Relaxed structures from a DFT study of the reaction O-GaMe2* + O3 → O-GaMe(OOOMe)* (oxidant's insertion; following O-H* + GaMe3 → O-GaMe2* + CH4; the grafted Ga is bonded to one O and one OH of the surface) on hydroxylated β-Ga2O3(010), with 5.8 terminal OH and 5.8 bridging OH per nm²

They can include metastable forms and reference structures, such as a clean host or a free molecule. Learned potentials proposed many of the starting structures, and made any amorphous part.

A slab (C2Ga49H37O91), relaxed in r2SCAN+rVV10 with the first 64 atoms held:
179
Lattice="11.595 0 0 -2.9132 11.8541 0 0 0 27.5" pbc="T T F"
H 0.086 2.013 6
H 5.876 2.017 6.003
H 3.481 5.823 6.08
H 9.279 5.826 6.08
H 0.776 6.104 6.14
H 6.575 6.106 6.142
H 3.143 9.469 6.338
H 8.938 9.467 6.337
O 2.661 6.245 6.366
O 8.458 6.245 6.366
O -0.102 5.953 6.536
O 5.697 5.956 6.538
O 2.764 10.25 6.752
O 8.56 10.249 6.75
O -0.211 1.915 6.909
O 5.583 1.913 6.912
H -0.789 7.461 7.334
H 5.008 7.463 7.335
H 4.661 0.448 7.402
H 10.461 0.448 7.402
H -1.98 11.414 7.382
H 3.818 11.414 7.382
H 4.384 3.201 7.571
H 10.173 3.206 7.567
Ga 0.117 4.928 8.009
Ga 5.914 4.929 8.009
Ga 2.827 6.977 7.999
Ga 8.624 6.977 8
O 1.466 0.061 8.066
O 7.262 0.062 8.067
O -1.32 7.886 8.054
O 4.476 7.888 8.054
O 1.3 11.826 8.138
O 7.098 11.827 8.137
O 1.547 3.789 8.156
O 7.344 3.789 8.156
O 4.306 3.982 8.152
O 10.102 3.982 8.155
O 1.374 8.075 8.206
O 7.172 8.075 8.206
Ga 1.709 9.922 8.244
Ga 7.506 9.922 8.244
Ga 1.116 1.959 8.26
Ga 6.912 1.959 8.261
Ga 2.921 4.041 9.534
Ga 8.717 4.042 9.535
Ga 4.236 1.048 9.644
Ga 10.034 1.049 9.644
O 2.686 2.036 9.598
O 8.483 2.036 9.598
O 0.06 5.902 9.586
O 5.857 5.903 9.587
O 2.857 5.961 9.554
O 8.654 5.961 9.554
Ga -0.03 7.827 9.558
Ga 5.768 7.827 9.558
O 0.17 9.834 9.603
O 5.967 9.835 9.604
Ga -1.381 10.825 9.586
Ga 4.416 10.825 9.586
O 2.834 9.941 9.747
O 8.632 9.941 9.747
O 0.026 1.931 9.768
O 5.823 1.93 9.769
O 4.151 3.981 11.049
O 9.953 3.976 11.043
O -1.294 7.883 11.038
O 7.339 3.847 11.124
O 1.543 3.852 11.135
Ga -0.035 4.841 11.072
Ga 5.764 4.842 11.073
Ga 2.905 7.003 11.075
Ga 8.69 7.009 11.069
O 4.512 7.877 11.056
O 1.333 8.015 11.141
O 7.125 8.013 11.14
O 4.274 0.044 11.189
O 10.069 0.045 11.183
Ga 1.33 1.871 11.215
Ga 7.125 1.867 11.217
Ga 1.554 9.99 11.214
Ga 7.342 9.986 11.208
O -1.395 11.815 11.155
O 4.39 11.812 11.158
Ga 8.777 4.041 12.546
Ga 2.986 4.051 12.562
O 0.055 5.912 12.573
O 5.852 5.894 12.58
O 2.82 5.968 12.599
O 8.622 5.955 12.58
Ga -0.123 7.822 12.554
Ga 5.667 7.812 12.608
O 5.886 9.801 12.645
Ga 4.346 1.064 12.729
Ga 10.146 1.064 12.723
O 0.169 1.918 12.731
O 5.96 1.923 12.735
O 2.773 2.066 12.661
O 8.571 2.061 12.65
O 0.091 9.795 12.659
O 8.503 9.944 12.737
Ga -1.482 10.812 12.706
Ga 4.321 10.813 12.715
O 2.711 9.931 12.755
O 4.283 4.004 14.011
O 10.098 4.014 13.982
O -1.419 7.833 14.018
O 7.418 3.895 14.145
Ga 0.078 4.92 14.101
Ga 5.869 4.9 14.107
Ga 8.588 6.935 14.134
O 4.44 7.82 14.09
O 10.05 0.034 14.241
Ga 1.397 1.904 14.244
Ga 7.195 1.9 14.249
O 1.615 3.916 14.173
Ga 2.845 6.96 14.152
O 1.264 7.941 14.18
O 7.05 7.935 14.158
Ga 1.451 9.955 14.238
Ga 7.218 9.954 14.212
O 4.262 0.028 14.252
O -1.425 11.833 14.256
O 4.341 11.838 14.259
Ga 3.185 3.997 15.515
Ga 8.999 3.983 15.475
Ga -0.296 7.857 15.492
O 0.017 1.962 15.624
O 2.762 2.163 15.632
O 8.575 2.164 15.626
O 0.035 9.686 15.597
O 5.826 9.728 15.564
O 5.812 1.966 15.651
O 2.814 5.865 15.674
O 5.88 5.897 15.673
O 8.671 5.854 15.65
O 0.052 5.984 15.653
Ga 5.594 7.85 15.685
O 8.544 9.898 15.669
Ga 4.197 1.036 15.806
Ga 10.005 1.016 15.808
O 2.723 9.923 15.783
Ga -1.417 10.809 15.79
Ga 4.394 10.819 15.809
H 5.744 2.748 16.229
H -0.064 2.764 16.174
H 3.36 6.426 16.337
H 5.381 5.393 16.363
H -0.405 5.461 16.358
H 8.018 10.189 16.442
H 2.186 10.392 16.474
O 10.339 4.049 16.842
O 4.492 4.019 16.896
O 4.178 7.601 16.918
H 3.563 8.347 16.873
O -1.409 7.758 17.099
O 7.097 7.713 17.152
O 10.251 0.079 17.325
Ga 8.642 6.615 17.337
O 1.473 11.852 17.274
O 4.553 11.588 17.431
O -1.29 11.409 17.482
H -1.482 8.602 17.566
H 6.652 0.18 17.692
H 10.075 3.777 17.725
H 0.594 11.687 17.661
H 6.463 11.742 17.703
H 4.168 3.975 17.798
H -2.124 11.811 17.764
O 7.428 8.889 17.966
H 8.102 4.662 18.87
H 5.063 8.251 18.903
C 8.631 5.61 18.994
H 5.478 9.977 19.162
H 9.644 5.412 19.342
O 7.064 8.636 19.307
C 5.677 8.95 19.472
H 8.105 6.195 19.748
H 5.51 8.832 20.543

A slab (C2Ga49H37O91), relaxed in r2SCAN+rVV10 with the first 64 atoms held:
179
Lattice="11.595 0 0 -2.9132 11.8541 0 0 0 27.5" pbc="T T F"
H 0.086 2.013 6
H 5.876 2.017 6.003
H 3.481 5.823 6.08
H 9.279 5.826 6.08
H 0.776 6.104 6.14
H 6.575 6.106 6.142
H 3.143 9.469 6.338
H 8.938 9.467 6.337
O 2.661 6.245 6.366
O 8.458 6.245 6.366
O -0.102 5.953 6.536
O 5.697 5.956 6.538
O 2.764 10.25 6.752
O 8.56 10.249 6.75
O -0.211 1.915 6.909
O 5.583 1.913 6.912
H -0.789 7.461 7.334
H 5.008 7.463 7.335
H 4.661 0.448 7.402
H 10.461 0.448 7.402
H -1.98 11.414 7.382
H 3.818 11.414 7.382
H 4.384 3.201 7.571
H 10.173 3.206 7.567
Ga 0.117 4.928 8.009
Ga 5.914 4.929 8.009
Ga 2.827 6.977 7.999
Ga 8.624 6.977 8
O 1.466 0.061 8.066
O 7.262 0.062 8.067
O -1.32 7.886 8.054
O 4.476 7.888 8.054
O 1.3 11.826 8.138
O 7.098 11.827 8.137
O 1.547 3.789 8.156
O 7.344 3.789 8.156
O 4.306 3.982 8.152
O 10.102 3.982 8.155
O 1.374 8.075 8.206
O 7.172 8.075 8.206
Ga 1.709 9.922 8.244
Ga 7.506 9.922 8.244
Ga 1.116 1.959 8.26
Ga 6.912 1.959 8.261
Ga 2.921 4.041 9.534
Ga 8.717 4.042 9.535
Ga 4.236 1.048 9.644
Ga 10.034 1.049 9.644
O 2.686 2.036 9.598
O 8.483 2.036 9.598
O 0.06 5.902 9.586
O 5.857 5.903 9.587
O 2.857 5.961 9.554
O 8.654 5.961 9.554
Ga -0.03 7.827 9.558
Ga 5.768 7.827 9.558
O 0.17 9.834 9.603
O 5.967 9.835 9.604
Ga -1.381 10.825 9.586
Ga 4.416 10.825 9.586
O 2.834 9.941 9.747
O 8.632 9.941 9.747
O 0.026 1.931 9.768
O 5.823 1.93 9.769
O 4.152 3.972 11.044
O 9.947 3.988 11.049
O 4.506 7.88 11.04
O 1.541 3.85 11.13
O 7.342 3.851 11.129
Ga -0.034 4.844 11.073
Ga 5.761 4.834 11.065
Ga 2.896 7.007 11.069
Ga 8.694 6.991 11.092
O -1.294 7.874 11.053
O 1.328 8.014 11.142
O 7.129 8.008 11.14
O 4.272 0.044 11.185
O 10.074 0.043 11.184
Ga 1.329 1.871 11.216
Ga 7.131 1.869 11.218
Ga 1.55 9.986 11.211
Ga 7.349 9.987 11.209
O -1.4 11.816 11.153
O 4.399 11.812 11.158
Ga 2.984 4.042 12.556
Ga 8.779 4.049 12.561
O 0.057 5.908 12.575
O 5.849 5.896 12.567
O 2.818 5.956 12.581
O 8.62 5.967 12.626
Ga -0.143 7.819 12.59
Ga 5.68 7.808 12.561
O 5.892 9.79 12.647
Ga 4.353 1.072 12.72
Ga 10.149 1.064 12.723
O 0.167 1.927 12.732
O 5.97 1.926 12.736
O 2.773 2.065 12.654
O 8.576 2.063 12.652
O 0.087 9.793 12.65
O 2.71 9.942 12.744
O 8.511 9.93 12.74
Ga -1.479 10.812 12.703
Ga 4.325 10.811 12.714
O 4.291 4.002 13.998
O 10.089 4.018 13.996
O 4.393 7.834 14.01
Ga 0.078 4.909 14.098
Ga 5.881 4.889 14.087
Ga 2.81 6.948 14.126
O -1.389 7.812 14.094
O 4.263 0.041 14.238
O 10.048 0.024 14.235
Ga 1.4 1.902 14.247
O 1.625 3.911 14.169
O 7.429 3.898 14.154
Ga 8.619 6.916 14.219
O 1.263 7.944 14.168
O 7.061 7.926 14.19
Ga 7.239 9.946 14.218
Ga 1.443 9.966 14.222
O -1.431 11.837 14.245
Ga 7.211 1.903 14.251
O 4.363 11.838 14.258
Ga 3.202 3.99 15.508
Ga 9.015 4.004 15.514
Ga 5.499 7.841 15.527
O 0.039 1.921 15.641
O 5.826 1.966 15.648
O 2.775 2.163 15.632
O 8.585 2.173 15.637
O 0.067 5.946 15.644
O 5.901 5.935 15.623
Ga -0.21 7.844 15.584
O 0.032 9.711 15.559
O 5.82 9.693 15.561
O 2.844 5.868 15.653
O 2.724 9.948 15.741
O 8.524 9.923 15.714
Ga 4.21 1.036 15.798
Ga 10.007 1.015 15.8
O 8.659 5.86 15.764
Ga -1.415 10.805 15.774
Ga 4.394 10.809 15.802
H -0.082 2.739 16.172
H 5.762 2.747 16.229
H -0.378 5.394 16.338
H 5.41 5.45 16.33
H 3.355 6.4 16.344
H 2.197 10.44 16.423
H 8.002 10.362 16.432
O 10.447 3.962 16.787
O 4.522 4.038 16.87
O 4.376 7.488 16.966
O -1.362 7.764 17.144
O 1.44 7.803 17.177
H 6.997 8.736 17.345
O 1.493 11.841 17.259
O 7.31 11.831 17.266
H 3.977 8.232 17.428
O 4.563 11.527 17.444
Ga 8.652 6.663 17.495
H -1.469 8.635 17.547
O -1.251 11.395 17.474
H 0.61 11.673 17.638
H 6.663 0.101 17.736
H 10.19 3.88 17.709
H 6.436 11.673 17.665
H 0.864 -0.001 17.766
H 4.211 4.028 17.779
O 1.284 8.776 18.029
C 7.299 7.978 18.066
H 6.419 7.457 18.441
H 8.504 4.393 18.774
O 2.264 9.002 18.78
H 7.77 8.504 18.903
C 8.966 5.366 18.961
H 10.03 5.235 19.173
H 8.497 5.775 19.858

A slab (C2Ga49H37O91), relaxed in r2SCAN+rVV10 with the first 64 atoms held:
179
Lattice="11.595 0 0 -2.9132 11.8541 0 0 0 27.5" pbc="T T F"
H 0.086 2.013 6
H 5.876 2.017 6.003
H 3.481 5.823 6.08
H 9.279 5.826 6.08
H 0.776 6.104 6.14
H 6.575 6.106 6.142
H 3.143 9.469 6.338
H 8.938 9.467 6.337
O 2.661 6.245 6.366
O 8.458 6.245 6.366
O -0.102 5.953 6.536
O 5.697 5.956 6.538
O 2.764 10.25 6.752
O 8.56 10.249 6.75
O -0.211 1.915 6.909
O 5.583 1.913 6.912
H -0.789 7.461 7.334
H 5.008 7.463 7.335
H 4.661 0.448 7.402
H 10.461 0.448 7.402
H -1.98 11.414 7.382
H 3.818 11.414 7.382
H 4.384 3.201 7.571
H 10.173 3.206 7.567
Ga 0.117 4.928 8.009
Ga 5.914 4.929 8.009
Ga 2.827 6.977 7.999
Ga 8.624 6.977 8
O 1.466 0.061 8.066
O 7.262 0.062 8.067
O -1.32 7.886 8.054
O 4.476 7.888 8.054
O 1.3 11.826 8.138
O 7.098 11.827 8.137
O 1.547 3.789 8.156
O 7.344 3.789 8.156
O 4.306 3.982 8.152
O 10.102 3.982 8.155
O 1.374 8.075 8.206
O 7.172 8.075 8.206
Ga 1.709 9.922 8.244
Ga 7.506 9.922 8.244
Ga 1.116 1.959 8.26
Ga 6.912 1.959 8.261
Ga 2.921 4.041 9.534
Ga 8.717 4.042 9.535
Ga 4.236 1.048 9.644
Ga 10.034 1.049 9.644
O 2.686 2.036 9.598
O 8.483 2.036 9.598
O 0.06 5.902 9.586
O 5.857 5.903 9.587
O 2.857 5.961 9.554
O 8.654 5.961 9.554
Ga -0.03 7.827 9.558
Ga 5.768 7.827 9.558
O 0.17 9.834 9.603
O 5.967 9.835 9.604
Ga -1.381 10.825 9.586
Ga 4.416 10.825 9.586
O 2.834 9.941 9.747
O 8.632 9.941 9.747
O 0.026 1.931 9.768
O 5.823 1.93 9.769
O 4.153 3.973 11.044
O 9.947 3.988 11.049
O 4.505 7.881 11.038
O 1.542 3.849 11.13
O 7.341 3.851 11.129
Ga -0.034 4.843 11.072
Ga 5.762 4.836 11.067
Ga 2.896 7.008 11.067
Ga 8.694 6.991 11.092
O -1.295 7.875 11.051
O 1.328 8.015 11.143
O 7.128 8.009 11.14
O 4.274 0.044 11.187
O 10.073 0.044 11.184
Ga 1.329 1.871 11.215
Ga 7.129 1.869 11.219
Ga 1.55 9.987 11.212
Ga 7.349 9.988 11.209
O -1.4 11.815 11.153
O 4.398 11.812 11.159
Ga 2.986 4.041 12.555
Ga 8.777 4.051 12.562
O 0.057 5.909 12.573
O 5.848 5.898 12.569
O 2.817 5.954 12.578
O 8.618 5.968 12.625
Ga -0.144 7.819 12.586
Ga 5.68 7.811 12.558
O 5.892 9.792 12.646
Ga 4.353 1.068 12.724
Ga 10.148 1.066 12.723
O 0.168 1.927 12.731
O 5.968 1.926 12.737
O 2.775 2.063 12.654
O 8.574 2.064 12.654
O 0.088 9.792 12.65
O 2.71 9.942 12.749
O 8.51 9.931 12.74
Ga -1.478 10.81 12.703
Ga 4.326 10.812 12.715
O 4.293 4.005 13.999
O 10.09 4.019 13.994
O 4.391 7.835 14.003
Ga 0.079 4.908 14.095
Ga 5.88 4.896 14.093
Ga 2.809 6.949 14.119
O -1.396 7.816 14.088
O 4.269 0.037 14.245
O 10.045 0.027 14.234
Ga 1.4 1.899 14.246
O 1.625 3.909 14.168
O 7.426 3.902 14.156
Ga 8.614 6.914 14.22
O 1.261 7.945 14.172
O 7.058 7.928 14.191
Ga 7.239 9.949 14.22
Ga 1.446 9.963 14.227
O -1.427 11.835 14.243
Ga 7.209 1.908 14.253
O 4.355 11.84 14.26
Ga 3.2 3.988 15.505
Ga 9.019 4.007 15.515
Ga 5.496 7.845 15.521
O 0.039 1.921 15.637
O 2.777 2.162 15.63
O 8.585 2.177 15.637
O 2.842 5.867 15.644
O 5.892 5.942 15.634
O 0.071 5.954 15.637
Ga -0.221 7.849 15.571
O 0.033 9.708 15.557
O 5.813 9.699 15.553
O 5.824 1.966 15.653
O 8.529 9.927 15.714
Ga 4.21 1.032 15.805
Ga 10.005 1.018 15.799
O 8.662 5.86 15.764
O 2.723 9.925 15.762
Ga -1.41 10.81 15.78
Ga 4.387 10.817 15.805
H -0.081 2.741 16.167
H 5.758 2.749 16.229
H -0.371 5.403 16.333
H 5.399 5.45 16.337
H 3.344 6.399 16.335
H 8.008 10.362 16.435
H 2.186 10.39 16.453
O 10.46 3.965 16.779
O 4.516 4.047 16.872
O 4.338 7.542 16.954
O -1.342 7.74 17.149
H 3.866 8.333 17.228
O 4.406 -0.001 17.278
O 1.414 7.644 17.325
H 7.019 8.733 17.293
O 7.309 11.836 17.266
O 4.559 11.53 17.447
Ga 8.646 6.649 17.507
O -1.259 11.46 17.455
H -1.41 8.603 17.576
H 0.85 0.068 17.725
H 6.666 0.126 17.728
H 10.204 3.887 17.702
H 0.608 11.693 17.657
H 6.435 11.679 17.666
H 4.203 4.011 17.78
C 7.316 7.993 18.033
H 6.426 7.5 18.426
O 1.366 8.312 18.425
O 0.556 9.268 18.495
H 8.508 4.356 18.749
C 8.955 5.334 18.949
H 7.78 8.55 18.855
H 10.015 5.205 19.179
H 8.472 5.718 19.851

A slab (C2Ga49H37O91), relaxed in r2SCAN+rVV10 with the first 64 atoms held:
179
Lattice="11.595 0 0 -2.9132 11.8541 0 0 0 27.5" pbc="T T F"
H 0.086 2.013 6
H 5.876 2.017 6.003
H 3.481 5.823 6.08
H 9.279 5.826 6.08
H 0.776 6.104 6.14
H 6.575 6.106 6.142
H 3.143 9.469 6.338
H 8.938 9.467 6.337
O 2.661 6.245 6.366
O 8.458 6.245 6.366
O -0.102 5.953 6.536
O 5.697 5.956 6.538
O 2.764 10.25 6.752
O 8.56 10.249 6.75
O -0.211 1.915 6.909
O 5.583 1.913 6.912
H -0.789 7.461 7.334
H 5.008 7.463 7.335
H 4.661 0.448 7.402
H 10.461 0.448 7.402
H -1.98 11.414 7.382
H 3.818 11.414 7.382
H 4.384 3.201 7.571
H 10.173 3.206 7.567
Ga 0.117 4.928 8.009
Ga 5.914 4.929 8.009
Ga 2.827 6.977 7.999
Ga 8.624 6.977 8
O 1.466 0.061 8.066
O 7.262 0.062 8.067
O -1.32 7.886 8.054
O 4.476 7.888 8.054
O 1.3 11.826 8.138
O 7.098 11.827 8.137
O 1.547 3.789 8.156
O 7.344 3.789 8.156
O 4.306 3.982 8.152
O 10.102 3.982 8.155
O 1.374 8.075 8.206
O 7.172 8.075 8.206
Ga 1.709 9.922 8.244
Ga 7.506 9.922 8.244
Ga 1.116 1.959 8.26
Ga 6.912 1.959 8.261
Ga 2.921 4.041 9.534
Ga 8.717 4.042 9.535
Ga 4.236 1.048 9.644
Ga 10.034 1.049 9.644
O 2.686 2.036 9.598
O 8.483 2.036 9.598
O 0.06 5.902 9.586
O 5.857 5.903 9.587
O 2.857 5.961 9.554
O 8.654 5.961 9.554
Ga -0.03 7.827 9.558
Ga 5.768 7.827 9.558
O 0.17 9.834 9.603
O 5.967 9.835 9.604
Ga -1.381 10.825 9.586
Ga 4.416 10.825 9.586
O 2.834 9.941 9.747
O 8.632 9.941 9.747
O 0.026 1.931 9.768
O 5.823 1.93 9.769
O 4.149 3.978 11.049
O -1.294 7.885 11.035
O 4.501 7.881 11.036
O 1.537 3.846 11.135
O 7.339 3.848 11.139
O 9.943 3.98 11.059
Ga -0.041 4.84 11.075
Ga 5.763 4.836 11.072
Ga 2.897 7.002 11.069
Ga 8.693 7.007 11.063
O 1.331 8.016 11.139
O 7.125 8.015 11.134
O 10.072 0.048 11.186
O 4.274 0.051 11.19
Ga 1.327 1.869 11.221
Ga 7.125 1.874 11.226
Ga 1.552 9.997 11.214
Ga 7.344 9.994 11.207
O -1.401 11.814 11.157
O 4.395 11.817 11.156
Ga 2.98 4.038 12.563
Ga 8.784 4.044 12.594
O 0.036 5.903 12.582
O 5.841 5.902 12.575
O 2.801 5.951 12.58
O 8.612 5.966 12.577
Ga -0.121 7.824 12.551
Ga 5.668 7.817 12.557
O 0.096 9.806 12.649
O 5.881 9.8 12.643
Ga 4.355 1.063 12.736
Ga 10.147 1.064 12.73
O 0.171 1.917 12.743
O 2.775 2.06 12.667
O 8.573 2.059 12.662
O 2.709 9.948 12.749
O 8.504 9.932 12.735
Ga -1.48 10.807 12.709
Ga 4.32 10.823 12.715
O 5.971 1.918 12.752
O 4.287 4.023 14.008
O 10.049 4.02 14.049
O 4.361 7.84 13.998
O -1.417 7.891 14.001
Ga 0.047 4.883 14.102
Ga 5.883 4.898 14.101
Ga 2.785 6.936 14.125
Ga 8.598 6.98 14.101
O 7.028 7.948 14.149
O 10.059 0.013 14.238
O 1.616 3.909 14.18
O 7.421 3.904 14.182
O 1.249 7.952 14.15
Ga 7.229 9.948 14.215
Ga 1.45 9.959 14.235
O 4.265 0.029 14.259
Ga 1.404 1.891 14.263
Ga 7.226 1.906 14.269
O -1.428 11.814 14.267
O 4.36 11.832 14.269
Ga 3.199 3.994 15.517
Ga -0.299 7.837 15.486
Ga 5.45 7.857 15.513
O 8.609 2.147 15.635
O 2.788 2.162 15.635
Ga 8.961 4.014 15.631
O 0.115 5.993 15.613
O 5.921 5.983 15.627
O 8.784 5.971 15.618
O 0.042 9.667 15.61
O 5.822 9.688 15.583
O 0.049 1.926 15.653
O 5.84 1.96 15.67
O 2.839 5.881 15.667
O 8.524 9.871 15.722
Ga 4.222 1.034 15.818
Ga 10.026 1.005 15.803
O 2.733 9.91 15.764
Ga -1.415 10.776 15.796
Ga 4.392 10.816 15.815
H -0.106 2.784 16.124
H 5.786 2.752 16.237
H -0.309 5.455 16.33
H 3.374 6.407 16.342
H 5.485 5.473 16.353
H 7.999 10.319 16.434
H 2.196 10.355 16.467
O 10.549 4.026 16.773
O 4.528 4.062 16.864
O 4.333 7.545 16.978
O -1.327 7.66 17.132
H 3.837 8.326 17.244
O 7.889 4.588 17.329
Ga 8.587 6.569 17.338
O 1.487 11.841 17.281
O 7.333 11.804 17.261
O -1.272 11.397 17.483
O 4.582 11.524 17.457
H 10.277 3.695 17.637
H -1.363 8.486 17.631
H 7.061 8.567 17.647
H 6.715 0.164 17.733
H 0.601 11.676 17.652
H 6.455 11.671 17.664
H 0.833 0 17.751
H 4.242 3.987 17.777
C 7.319 7.711 18.276
O 7.684 3.639 18.472
H 6.413 7.159 18.517
O 8.706 2.963 18.755
H -1.051 5.386 19.013
H 7.771 8.097 19.189
C 9.73 5.943 19.455
H -1.658 6.946 19.799
H 8.908 5.404 19.904

A slab (C2Ga49H37O88), relaxed in r2SCAN+rVV10 with the first 64 atoms held:
176
Lattice="11.595 0 0 -2.9132 11.8541 0 0 0 27.5" pbc="T T F"
H 0.086 2.013 6
H 5.876 2.017 6.003
H 3.481 5.823 6.08
H 9.279 5.826 6.08
H 0.776 6.104 6.14
H 6.575 6.106 6.142
H 3.143 9.469 6.338
H 8.938 9.467 6.337
O 2.661 6.245 6.366
O 8.458 6.245 6.366
O -0.102 5.953 6.536
O 5.697 5.956 6.538
O 2.764 10.25 6.752
O 8.56 10.249 6.75
O -0.211 1.915 6.909
O 5.583 1.913 6.912
H -0.789 7.461 7.334
H 5.008 7.463 7.335
H 4.661 0.448 7.402
H 10.461 0.448 7.402
H -1.98 11.414 7.382
H 3.818 11.414 7.382
H 4.384 3.201 7.571
H 10.173 3.206 7.567
Ga 0.117 4.928 8.009
Ga 5.914 4.929 8.009
Ga 2.827 6.977 7.999
Ga 8.624 6.977 8
O 1.466 0.061 8.066
O 7.262 0.062 8.067
O -1.32 7.886 8.054
O 4.476 7.888 8.054
O 1.3 11.826 8.138
O 7.098 11.827 8.137
O 1.547 3.789 8.156
O 7.344 3.789 8.156
O 4.306 3.982 8.152
O 10.102 3.982 8.155
O 1.374 8.075 8.206
O 7.172 8.075 8.206
Ga 1.709 9.922 8.244
Ga 7.506 9.922 8.244
Ga 1.116 1.959 8.26
Ga 6.912 1.959 8.261
Ga 2.921 4.041 9.534
Ga 8.717 4.042 9.535
Ga 4.236 1.048 9.644
Ga 10.034 1.049 9.644
O 2.686 2.036 9.598
O 8.483 2.036 9.598
O 0.06 5.902 9.586
O 5.857 5.903 9.587
O 2.857 5.961 9.554
O 8.654 5.961 9.554
Ga -0.03 7.827 9.558
Ga 5.768 7.827 9.558
O 0.17 9.834 9.603
O 5.967 9.835 9.604
Ga -1.381 10.825 9.586
Ga 4.416 10.825 9.586
O 2.834 9.941 9.747
O 8.632 9.941 9.747
O 0.026 1.931 9.768
O 5.823 1.93 9.769
O 4.152 3.974 11.045
O 9.948 3.985 11.048
O -1.299 7.877 11.043
O 4.505 7.879 11.039
O 1.541 3.847 11.133
O 7.341 3.85 11.129
Ga -0.034 4.84 11.07
Ga 5.762 4.835 11.067
Ga 2.897 7.005 11.07
Ga 8.691 6.992 11.091
O 1.329 8.015 11.139
O 7.127 8.01 11.14
O 4.275 0.046 11.188
O 10.072 0.046 11.185
Ga 1.33 1.87 11.217
Ga 7.129 1.87 11.221
Ga 1.551 9.99 11.213
Ga 7.348 9.989 11.209
O -1.397 11.815 11.154
O 4.397 11.813 11.158
Ga 2.988 4.039 12.559
Ga 8.781 4.048 12.562
O 0.054 5.911 12.568
O 5.846 5.897 12.569
O 2.812 5.952 12.582
O 8.614 5.963 12.621
Ga -0.14 7.821 12.565
Ga 5.676 7.811 12.563
O 5.89 9.792 12.646
Ga 4.358 1.067 12.728
Ga 10.151 1.063 12.728
O 0.173 1.918 12.737
O 5.972 1.929 12.741
O 2.779 2.062 12.658
O 8.577 2.064 12.656
O 0.089 9.793 12.652
O 2.712 9.942 12.747
O 8.507 9.937 12.738
Ga -1.478 10.81 12.705
Ga 4.327 10.816 12.716
O 4.293 4.012 14.003
O 10.096 4.022 13.991
O -1.425 7.828 14.049
O 4.385 7.83 14.009
Ga 0.087 4.905 14.089
Ga 5.883 4.896 14.094
Ga 2.804 6.941 14.128
O 4.273 0.034 14.249
O 10.047 0.024 14.24
O 1.631 3.907 14.171
O 7.434 3.909 14.162
Ga 8.595 6.905 14.216
O 1.255 7.943 14.161
O 7.049 7.926 14.184
Ga 7.238 9.947 14.219
Ga 1.456 9.962 14.23
Ga 1.407 1.894 14.253
Ga 7.218 1.911 14.259
O -1.416 11.827 14.252
O 4.358 11.841 14.261
Ga 3.205 3.992 15.513
Ga 9.035 4.016 15.52
Ga -0.265 7.845 15.507
Ga 5.488 7.845 15.531
O 0.047 1.915 15.64
O 2.787 2.163 15.633
O 8.598 2.184 15.637
O 5.9 5.946 15.634
O 0.096 5.973 15.62
O 0.052 9.69 15.578
O 5.816 9.695 15.556
O 5.83 1.971 15.651
O 2.837 5.874 15.666
O 8.542 9.908 15.702
Ga 4.219 1.03 15.81
Ga 10.012 1.015 15.808
O 8.696 5.877 15.772
O 2.736 9.909 15.754
Ga -1.4 10.796 15.785
Ga 4.391 10.815 15.805
H -0.072 2.737 16.169
H 5.763 2.753 16.23
H -0.349 5.425 16.318
H 5.417 5.448 16.34
H 3.368 6.412 16.341
H 8.023 10.325 16.433
H 2.199 10.352 16.458
O 10.489 3.972 16.764
O 4.531 4.047 16.871
O 4.329 7.525 16.96
O -1.201 7.732 17.173
H 3.869 8.308 17.276
H 7.03 8.706 17.271
O 1.506 11.844 17.274
O 7.327 11.825 17.266
O 4.571 11.551 17.434
Ga 8.733 6.68 17.526
O -1.244 11.408 17.473
H -1.243 8.592 17.611
H 6.671 0.128 17.724
H 10.245 3.946 17.693
H 0.626 11.678 17.658
H 6.457 11.667 17.674
H 4.226 4.028 17.781
H -2.054 11.85 17.76
C 7.383 8.005 18.023
H 6.519 7.509 18.467
H 8.61 4.405 18.813
H 7.842 8.619 18.807
C 9.088 5.377 18.967
H 10.152 5.228 19.166
H 8.651 5.788 19.88
